ZnSbO2I (P21/m)

ZnSbO2I was modelled from CdSbO2I (P21/m; itself a constructed crystal) by replacing Cd by Zn.

Structure relaxed by PBEsol in our DFT code. Also run on that structure: PBEsol+SOC (VASP). Relaxed separately: the hybrid HSE06 (our DFT code).

Computing times, on virtual CPUs of a shared AMD EPYC server
Method | k-points | One run
PBEsol (our DFT code) | 4×6×3 | 29 s on 1 CPU
PBEsol+SOC (VASP) | 4×6×3 | not given
r2SCAN (our DFT code) | 4×6×3 | 32 s on 1 CPU
mTASK (VASP) | 4×6×3 | not given
r2SCAN0 (VASP) | 2×4×2 | not given
HSE06 (our DFT code) | 3×5×3 | 50 s on 2 CPUs
One run is the wall time to compute the 10-atom cell from scratch, at fixed geometry with those k-points, plus any analysis of its bands, orbitals and charges, which differs between methods. Semilocal runs correct the energies, forces and stresses of HSE06 (our DFT code) for a coarse k-mesh, and a single run's time leaves them out.

The cell's proportions changed by 40% as it relaxed. The formation energy's elemental references include the I2 molecule. The HSE06 k-mesh is coarse, which can put its gap about 0.05 eV off.

The crystal is monoclinic, P21/m (No. 11), with a = 6.943 Å, b = 4.081 Å, c = 7.175 Å, β = 93.9°. Its sites are O 2e (0.104, 1/4, 0.046), 2e (0.357, 3/4, 0.002); Zn 2e (0.633, 3/4, 0.097); Sb 2e (0.128, 3/4, 0.164); I 2e (0.262, 1/4, 0.558).

At 0 K, PBEsol finds no imaginary vibration at the zone centre.

Property | Method and value
Band gap (eV) | PBEsol gives 2.07, HSE06 gives 2.81, PBEsol+SOC gives 1.81
Formation energy (eV/atom) | PBEsol gives −1.178, HSE06 gives −1.160
Volume per atom (Å³) | PBEsol gives 20.29, HSE06 gives 22.57
Bulk modulus (GPa) | PBEsol gives 41, HSE06 gives 17
Harmonic-mean hole mass (m_e) | HSE06 gives 0.88
Shear modulus (GPa) | PBEsol gives 19, HSE06 gives 12

In PBEsol the gap is indirect; the valence edge is mainly I p; the conduction edge is mainly Sb p and O p. r2SCAN0 typically makes a semiconductor's gap 0.7 eV too wide. The hybrid r2SCAN0 in the program VASP disagrees on the band gap, giving 3.98 eV. mTASK in the program VASP disagrees on the band gap, giving 3.58 eV. The machine-learned potential MACE-MPA-0 has no result, as it relaxes the parent to another structure.